Relaxed structures: P42/mnm MoO2(100) on P21/m Ir4Si5(100)

7 cells of MoO2(100) on 2 of Ir4Si5(100), with [012] along [010]; the film is strained by +0.4% and −4.5% in the plane and +2.9% along its normal. The learned potential PET-MAD placed the film on the substrate, for up to three pairs of terminations. DFT then relaxed up to 6 Å on each side of the interface, with the rest of the substrate held and the rest of the film rigid, and the same atoms of each slab alone.

The interface (32 Ir, 35 Mo, 70 O and 40 Si atoms), relaxed in r2SCAN+rVV10:
177
Lattice="7.2229 0 0 0 12.3462 0 0 0 38.4" pbc="T T F"
Si 0.902 3.706 6.976
Si 4.513 3.706 6.976
Ir 2.706 5.266 7.409
Ir 6.318 5.266 7.409
Si 0.903 9.146 7.582
Si 4.514 9.146 7.582
Ir 2.711 2.436 8.245
Ir 6.322 2.436 8.245
Ir 2.707 7.917 8.372
Ir 6.318 7.917 8.372
Ir 2.708 10.738 8.47
Ir 6.32 10.738 8.47
Si 0.902 6.217 8.703
Si 4.513 6.217 8.703
Si 2.708 4.369 9.508
Si 6.319 4.369 9.508
Si 2.708 0.534 9.632
Si 6.32 0.534 9.632
Si 0.903 2.467 9.815
Si 4.515 2.467 9.815
Si 0.904 11.123 9.835
Si 4.516 11.123 9.835
Si 2.708 9.22 10.429
Si 6.319 9.22 10.429
Ir 0.902 7.502 10.748
Ir 4.513 7.502 10.748
Ir 0.901 4.699 10.869
Ir 4.512 4.699 10.869
Ir 0.9 0.6 11.376
Ir 4.512 0.6 11.376
Si 2.708 6.4 11.897
Si 6.319 6.4 11.897
Ir 0.901 10.073 11.913
Ir 4.512 10.073 11.913
Si 0.903 2.802 12.371
Si 4.514 2.802 12.371
Si 6.315 11.561 12.605
Si 2.711 11.592 12.672
Ir 2.695 4.317 13.231
Ir 6.327 4.313 13.157
Si 0.927 7.976 13.156
Si 4.53 7.98 13.154
Ir 6.294 1.425 13.647
Ir 2.705 1.427 13.751
Ir 2.762 9.725 14.215
Ir 6.273 9.682 14.203
Ir 2.737 6.877 14.308
Ir 6.341 6.897 14.272
Si 0.876 5.128 14.734
Si 4.545 5.146 14.659
Si 6.248 11.9 15.104
Si 6.359 3.23 15.191
Si 2.705 3.275 15.343
Si 2.687 11.931 15.308
Si 0.867 1.45 15.398
Si 4.517 1.515 15.426
Si 0.906 9.983 15.492
Si 4.524 10.038 15.633
Si 2.831 8.141 16.265
Si 6.367 8.281 16.346
Ir 0.824 3.555 16.635
Ir 4.63 3.649 16.554
Ir 4.736 6.472 16.692
Ir 0.664 6.398 16.815
Ir 0.636 11.857 16.799
Ir 4.601 11.989 16.852
Si 2.726 5.827 17.613
Ir 1.155 9.002 17.605
Si 6.317 4.976 17.83
Ir 4.498 9.244 17.84
Si 2.633 10.9 17.847
Si 6.389 10.543 18.394
O 0.107 1.41 18.7
O 1.979 3.339 18.805
O 4.492 0.53 19.214
O 3.159 5.735 19.229
O 5.247 7.898 19.306
O 2.212 11.502 19.355
O 0.071 9.569 19.476
Mo 5.233 6.018 19.855
Mo 6.199 0.609 19.974
Mo 6.992 7.634 20.145
Mo 2.14 9.536 20.145
Mo 1.063 2.225 20.188
Mo 4.021 11.092 20.165
Mo 2.893 4.083 20.306
O 4.742 4.108 20.853
O 6.875 5.859 21.015
O 1.709 7.708 20.96
O 0.712 0.526 21.099
O 2.813 2.258 21.074
O 3.845 9.345 21.086
O 5.856 11.271 21.12
O 0.133 3.235 21.462
O 5.41 1.464 21.565
O 4.324 6.635 21.628
O 2.116 4.983 21.685
O 6.329 8.508 21.74
O 1.274 10.231 21.673
O 3.275 12.02 21.75
Mo 5.626 3.198 22.543
Mo 3.687 1.415 22.63
Mo 0.295 4.906 22.6
Mo 2.605 6.814 22.573
Mo 4.499 8.343 22.631
Mo 6.738 10.345 22.599
Mo 1.423 11.948 22.65
O 1.857 1.356 23.604
O 3.86 3.148 23.619
O 5.86 4.92 23.638
O 0.75 6.637 23.568
O 2.777 8.467 23.628
O 4.921 10.149 23.582
O 6.935 11.986 23.672
O 4.379 0.495 24.134
O 6.446 2.266 24.078
O 1.237 4.021 24.092
O 3.329 5.817 24.123
O 0.243 9.335 24.134
O 5.373 7.554 24.156
O 2.289 11.093 24.165
Mo 6.118 0.544 25.119
Mo 0.958 2.308 25.119
Mo 3.022 4.071 25.119
Mo 5.086 5.835 25.119
Mo 7.149 7.599 25.119
Mo 1.99 9.363 25.119
Mo 4.054 11.126 25.119
O 0.635 0.611 26.175
O 2.699 2.375 26.175
O 4.763 4.139 26.175
O 6.827 5.902 26.175
O 1.667 7.666 26.175
O 3.731 9.43 26.175
O 5.795 11.194 26.175
O 5.281 1.482 26.634
O 0.122 3.246 26.634
O 2.185 5.01 26.634
O 4.249 6.774 26.634
O 6.313 8.537 26.634
O 1.153 10.301 26.634
O 3.217 12.065 26.634
Mo 3.526 1.436 27.608
Mo 5.59 3.2 27.608
Mo 0.43 4.963 27.608
Mo 2.494 6.727 27.608
Mo 4.558 8.491 27.608
Mo 6.621 10.255 27.608
Mo 1.462 12.019 27.608
O 1.786 1.38 28.719
O 3.85 3.144 28.719
O 5.914 4.908 28.719
O 0.754 6.671 28.719
O 2.818 8.435 28.719
O 4.882 10.199 28.719
O 6.946 11.963 28.719
O 4.315 0.564 29.277
O 6.379 2.328 29.277
O 1.219 4.092 29.277
O 3.283 5.855 29.277
O 5.347 7.619 29.277
O 0.188 9.383 29.277
O 2.251 11.147 29.277
Mo 6.12 0.548 30.092
Mo 0.961 2.312 30.092
Mo 3.025 4.076 30.092
Mo 5.089 5.84 30.092
Mo 7.152 7.604 30.092
Mo 1.993 9.367 30.092
Mo 4.057 11.131 30.092
O 0.092 1.239 31.412
O 2.155 3.003 31.412
O 4.219 4.766 31.412
O 6.283 6.53 31.412
O 1.123 8.294 31.412
O 3.187 10.058 31.412
O 5.251 11.821 31.412

The strained slab of P42/mnm MoO2(100) alone (35 Mo and 70 O atoms), relaxed in r2SCAN+rVV10:
105
Lattice="7.2229 0 0 0 12.3462 0 0 0 25.92" pbc="T T F"
O 1.867 3.426 6.745
O 5.981 6.937 6.724
O 6.899 1.718 6.821
O 0.77 8.818 6.834
O 2.821 10.502 6.777
O 4.937 12.295 6.792
O 3.76 5.332 6.903
Mo 1.066 2.25 8.038
Mo 4.152 11.063 8.044
Mo 6.171 0.517 8.149
Mo 3.066 4.003 8.12
Mo 5.202 5.835 8.074
Mo 0.029 7.516 8.055
Mo 2.066 9.368 8.139
O 0.844 0.413 8.742
O 2.926 2.121 8.706
O 4.964 3.979 8.743
O 7.067 5.656 8.705
O 3.951 9.214 8.715
O 6.012 10.98 8.726
O 1.892 7.5 8.762
O 5.37 1.449 9.534
O 0.306 3.1 9.48
O 2.307 4.939 9.501
O 4.397 6.673 9.489
O 6.479 8.393 9.465
O 1.239 10.252 9.54
O 3.397 11.909 9.493
Mo 3.51 1.308 10.511
Mo 5.783 3.256 10.504
Mo 0.441 4.857 10.51
Mo 2.606 6.724 10.515
Mo 4.694 8.495 10.508
Mo 6.607 10.134 10.505
Mo 1.65 12.066 10.512
O 3.933 3.111 11.407
O 0.82 6.653 11.437
O 7.019 11.924 11.415
O 1.808 1.419 11.488
O 5.945 4.948 11.49
O 2.881 8.442 11.469
O 4.903 10.217 11.484
O 4.399 0.492 11.997
O 6.485 2.268 11.992
O 1.31 4.025 11.999
O 3.382 5.788 11.983
O 5.451 7.559 11.996
O 0.273 9.3 11.98
O 2.358 11.092 12.003
Mo 6.171 0.533 13.007
Mo 1.012 2.297 13.007
Mo 3.076 4.061 13.007
Mo 5.139 5.825 13.007
Mo 7.203 7.588 13.007
Mo 2.044 9.352 13.007
Mo 4.108 11.116 13.007
O 0.689 0.601 14.062
O 2.753 2.365 14.062
O 4.817 4.128 14.062
O 6.88 5.892 14.062
O 1.721 7.656 14.062
O 3.785 9.42 14.062
O 5.848 11.183 14.062
O 5.335 1.472 14.521
O 0.175 3.236 14.521
O 2.239 4.999 14.521
O 4.303 6.763 14.521
O 6.367 8.527 14.521
O 1.207 10.29 14.521
O 3.271 12.054 14.521
Mo 3.579 1.426 15.495
Mo 5.643 3.189 15.495
Mo 0.484 4.953 15.495
Mo 2.548 6.717 15.495
Mo 4.611 8.481 15.495
Mo 6.675 10.244 15.495
Mo 1.516 12.008 15.495
O 1.84 1.37 16.606
O 3.904 3.133 16.606
O 5.967 4.897 16.606
O 0.808 6.661 16.606
O 2.872 8.425 16.606
O 4.936 10.188 16.606
O 6.999 11.952 16.606
O 4.369 0.554 17.164
O 6.432 2.317 17.164
O 1.273 4.081 17.164
O 3.337 5.845 17.164
O 5.401 7.609 17.164
O 0.241 9.372 17.164
O 2.305 11.136 17.164
Mo 6.174 0.538 17.979
Mo 1.015 2.302 17.979
Mo 3.079 4.066 17.979
Mo 5.142 5.829 17.979
Mo 7.206 7.593 17.979
Mo 2.047 9.357 17.979
Mo 4.111 11.12 17.979
O 0.145 1.228 19.299
O 2.209 2.992 19.299
O 4.273 4.756 19.299
O 6.336 6.52 19.299
O 1.177 8.283 19.299
O 3.241 10.047 19.299
O 5.304 11.811 19.299
